Relaxed surfaces of AgFe3Pt4 (P4/mmm)

Miller indices refer to the conventional cell with roughly a = 5.6 Å, c = 3.8 Å. A slab's termination, or an adsorbate's site, needn't be the most stable one. Unless it was free, the lattice is the bulk crystal's, which may come from another functional.

A (201) slab (4 Ag, 12 Fe and 16 Pt atoms, net moment 46.8 μB), relaxed in r2SCAN:
32
Lattice="5.6052 0 0 0 9.2819 0 0 0 21.1476" pbc="T T F"
Ag 0 6.297 6.822
Pt 1.437 8.715 7.116
Pt 4.168 8.715 7.116
Fe 2.803 6.317 7.171
Fe 0 1.659 7.264
Fe 2.803 1.666 7.323
Pt 1.421 3.956 7.495
Pt 4.184 3.956 7.495
Pt 1.412 6.369 9.329
Pt 4.193 6.369 9.329
Fe 2.803 8.767 9.333
Ag 0 8.784 9.39
Pt 1.425 1.897 9.486
Pt 4.18 1.897 9.486
Fe 0 4.182 9.617
Fe 2.803 4.128 9.753
Fe 2.803 7.229 11.395
Fe 0 7.175 11.531
Pt 1.425 0.179 11.661
Pt 4.18 0.179 11.661
Ag 0 2.574 11.757
Fe 2.803 2.591 11.814
Pt 1.412 4.989 11.819
Pt 4.193 4.989 11.819
Pt 1.421 7.402 13.653
Pt 4.184 7.402 13.653
Fe 2.803 0.41 13.824
Fe 0 0.417 13.883
Pt 1.437 2.643 14.031
Pt 4.168 2.643 14.031
Fe 2.803 5.041 13.977
Ag 0 5.061 14.326

A (201) slab with N added as an adsorbate (8 Ag, 24 Fe, 1 N and 32 Pt atoms, net moment 93 μB), relaxed in r2SCAN with the first 32 atoms held:
65
Lattice="5.6052 9.2819 0 -5.6052 9.2819 0 0 0 21.1476" pbc="T T F"
Ag 0 6.297 5.572
Ag 0 15.579 5.572
Fe -2.803 6.317 5.921
Fe 2.803 6.317 5.921
Pt -4.168 8.715 5.866
Pt -1.437 8.715 5.866
Pt 1.437 8.715 5.866
Pt 4.168 8.715 5.866
Fe 0 1.659 6.014
Fe 0 10.94 6.014
Fe -2.803 10.948 6.073
Fe 2.803 10.948 6.073
Pt -1.421 3.956 6.245
Pt 1.421 3.956 6.245
Pt -1.421 13.238 6.245
Pt 1.421 13.238 6.245
Pt -1.412 6.369 8.079
Pt 1.412 6.369 8.079
Fe -2.803 8.767 8.083
Ag 0 8.784 8.14
Fe 2.803 8.767 8.083
Pt -1.412 15.651 8.079
Pt 1.412 15.651 8.079
Ag 0 18.066 8.14
Pt -4.18 11.179 8.236
Pt -1.425 11.179 8.236
Pt 1.425 11.179 8.236
Pt 4.18 11.179 8.236
Fe 0 4.182 8.367
Fe 0 13.464 8.367
Fe -2.803 13.41 8.503
Fe 2.803 13.41 8.503
Fe -2.802 7.225 10.125
Fe 2.803 7.261 10.116
Fe -0.005 7.181 10.266
Fe 0.006 16.463 10.265
Pt -4.178 9.458 10.414
Pt -1.427 9.458 10.414
Pt 1.428 9.48 10.434
Pt 4.178 9.48 10.434
Ag 0.051 2.589 10.549
Pt -1.415 4.977 10.548
Fe -2.803 11.917 10.527
Ag -0.051 11.87 10.549
Pt 1.415 14.259 10.548
Pt 1.431 5.008 10.551
Fe 2.803 11.899 10.557
Pt -1.431 14.29 10.551
Pt -4.181 7.242 12.388
Pt -1.423 7.242 12.388
Pt 1.423 7.297 12.38
Pt 4.183 7.297 12.379
Fe 0 0.191 12.611
Fe -2.802 9.447 12.57
Fe 0 9.474 12.611
Fe 2.803 9.518 12.634
Fe -2.802 4.855 12.714
Pt -1.44 2.427 12.773
Fe 2.802 5.077 12.761
Pt 1.441 11.71 12.773
Pt 1.406 2.375 12.928
Pt -1.406 11.658 12.928
Ag -0.02 4.88 13.042
Ag 0.021 14.163 13.042
N -2.803 12.837 13.696

A (201) slab (8 Ag, 24 Fe and 32 Pt atoms, net moment 94.2 μB), relaxed in r2SCAN with the first 32 atoms held:
64
Lattice="5.6052 9.2819 0 -5.6052 9.2819 0 0 0 21.1476" pbc="T T F"
Ag 0 6.297 5.572
Ag 0 15.579 5.572
Fe -2.803 6.317 5.921
Fe 2.803 6.317 5.921
Pt -4.168 8.715 5.866
Pt -1.437 8.715 5.866
Pt 1.437 8.715 5.866
Pt 4.168 8.715 5.866
Fe 0 1.659 6.014
Fe 0 10.94 6.014
Fe -2.803 10.948 6.073
Fe 2.803 10.948 6.073
Pt -1.421 3.956 6.245
Pt 1.421 3.956 6.245
Pt -1.421 13.238 6.245
Pt 1.421 13.238 6.245
Pt -1.412 6.369 8.079
Pt 1.412 6.369 8.079
Fe -2.803 8.767 8.083
Ag 0 8.784 8.14
Fe 2.803 8.767 8.083
Pt -1.412 15.651 8.079
Pt 1.412 15.651 8.079
Ag 0 18.066 8.14
Pt -4.18 11.179 8.236
Pt -1.425 11.179 8.236
Pt 1.425 11.179 8.236
Pt 4.18 11.179 8.236
Fe 0 4.182 8.367
Fe 0 13.464 8.367
Fe -2.803 13.41 8.503
Fe 2.803 13.41 8.503
Fe -2.801 7.24 10.137
Fe 2.803 7.239 10.134
Fe 0.004 7.193 10.284
Fe 0.002 16.46 10.275
Pt -4.184 9.453 10.422
Pt -1.43 9.474 10.445
Pt 1.444 9.474 10.436
Pt 4.193 9.454 10.424
Ag -0.005 2.581 10.503
Ag 0.004 11.869 10.496
Pt -1.418 5.001 10.563
Pt 1.419 4.995 10.559
Fe -2.816 11.891 10.557
Fe 2.813 11.89 10.56
Pt -1.418 14.269 10.554
Pt 1.421 14.277 10.563
Pt -4.198 7.31 12.404
Pt -1.434 7.33 12.397
Pt 1.442 7.323 12.395
Pt 4.185 7.264 12.396
Fe 0.032 9.539 12.606
Fe -2.865 9.578 12.614
Fe 2.91 9.582 12.634
Fe -0.089 0.3 12.656
Fe 2.805 4.911 12.72
Fe -2.799 4.958 12.729
Pt -1.448 11.757 12.746
Pt 1.415 2.524 12.773
Pt -1.445 2.605 12.774
Pt 1.444 11.762 12.753
Ag 0.016 4.982 13.067
Ag 0.005 14.184 13.053
